Relaxed structures: In0.3125Al0.6875As0.0625P0.9375/In0.625Al0.3125Ga0.0625As0.1875P0.8125 on AlAs0.75P0.25(001)

Each layer is strained to the substrate's lattice, and an alloy is one quasirandom cell.

Bulk In0.625Al0.3125Ga0.0625As0.1875P0.8125, strained in its (001) plane (5 Al, 3 As, 1 Ga, 10 In and 13 P atoms), relaxed in r2SCAN+rVV10:
32
Lattice="7.9408 0 0 0 7.9408 0 0 0 11.8129" pbc="T T T"
In 4.041 3.971 0.638
Al 7.872 4.016 0.686
In 4.005 7.94 0.693
In 7.914 7.901 0.736
As 1.892 3.979 2.109
P 6.056 3.98 2.154
P 2.001 7.937 2.238
P 5.946 7.939 2.274
In 5.991 2.02 3.735
In 5.985 5.926 3.744
In 1.949 1.991 3.785
In 1.956 5.953 3.794
P 3.999 2.082 5.262
P 3.999 5.857 5.263
P 7.907 1.974 5.374
P 7.907 5.967 5.373
Al 4.057 3.974 6.649
Ga 7.865 3.97 6.67
In 4.018 7.934 6.701
Al 7.894 7.94 6.711
As 1.998 3.979 7.933
P 1.88 7.929 8.038
P 5.952 3.976 8.118
P 6.064 7.931 8.22
In 1.984 1.98 9.546
Al 5.953 2.001 9.5
Al 5.984 5.934 9.539
In 1.943 5.955 9.582
P 4.081 1.966 10.924
P 4.075 5.973 10.924
As 7.826 2.078 11.049
P 7.82 5.864 11.043

A superlattice of the two layers (21 Al, 5 As, 1 Ga, 26 In and 43 P atoms), relaxed in r2SCAN:
96
Lattice="7.9408 0 0 0 7.9408 0 0 0 34.4858" pbc="T T T"
In 0.041 3.992 0.719
Al 3.944 3.986 0.741
Al 0.02 7.923 0.677
Al 3.958 7.927 0.699
P 5.976 -0.001 1.949
P 1.972 7.836 2.029
P 5.869 3.971 2.077
P 2.087 4.072 2.192
In 1.981 1.932 3.529
In 5.974 1.946 3.544
Al 1.985 6.006 3.541
In 5.97 5.995 3.549
P 3.872 6.084 4.941
P 3.971 1.872 5.03
P 0.11 5.97 5.012
P 0.014 1.98 5.102
Al 0.06 3.99 6.36
In 3.922 3.997 6.358
Al 0.02 7.928 6.387
Al 3.956 7.927 6.388
P 1.998 0 7.718
P 5.946 7.928 7.693
P 1.888 3.973 7.839
As 6.055 3.98 7.818
Al 1.983 1.948 9.079
Al 5.949 1.903 9.113
Al 1.983 5.994 9.076
Al 5.948 6.035 9.111
P 0.015 1.858 10.384
P 3.945 1.967 10.441
P 3.956 5.973 10.419
P 0.007 6.086 10.36
In 0.014 3.985 11.744
Al 3.951 3.984 11.745
Al 0.026 7.926 11.801
Al 3.937 7.925 11.789
P 5.958 7.938 13.04
P 5.85 3.967 13.105
P 2.085 4.069 13.184
P 1.975 7.844 13.158
In 1.986 1.987 14.603
In 5.951 1.964 14.604
Al 1.988 5.953 14.6
In 5.948 5.97 14.607
P 0.1 5.872 16.039
P 3.862 5.988 16.011
P 3.968 1.952 16.114
P 7.939 2.066 16.14
In 3.981 3.996 17.542
Al 7.925 3.993 17.478
In 0.04 7.915 17.555
In 3.93 7.912 17.623
P 6.081 3.997 18.927
As 1.857 3.973 19.01
P 5.975 7.923 19.054
P 1.965 7.936 19.17
In 6.001 2.022 20.504
In 6.007 5.924 20.543
In 1.942 1.998 20.672
In 1.937 5.94 20.676
P 4.031 2.081 22.071
P 4.022 5.855 22.07
P 7.875 1.974 22.196
P 7.884 5.965 22.213
Al 7.886 0.002 23.524
Al 4.069 3.973 23.451
Ga 7.849 3.966 23.481
In 4.028 7.932 23.504
As 1.996 3.977 24.712
P 1.881 7.928 24.83
P 5.952 3.976 24.916
P 6.066 7.929 25.025
In 1.972 1.985 26.327
Al 5.956 2.006 26.275
Al 5.989 5.927 26.32
In 1.932 5.947 26.365
P 4.084 1.98 27.669
P 4.079 5.958 27.675
As 7.815 2.09 27.831
P 7.81 5.854 27.831
In 4.03 0.002 29.207
In 4.056 3.967 29.203
Al 7.855 4.014 29.296
In 7.895 7.906 29.31
As 1.916 3.978 30.661
P 2.032 7.939 30.715
P 5.917 0.01 30.837
P 6.031 3.968 30.769
In 2.008 1.958 32.275
In 5.941 2 32.349
In 5.928 5.946 32.314
In 2.021 5.988 32.28
P 0.035 1.896 33.816
P 0.015 6.051 33.772
P 3.941 2.003 33.91
P 3.964 5.939 33.887
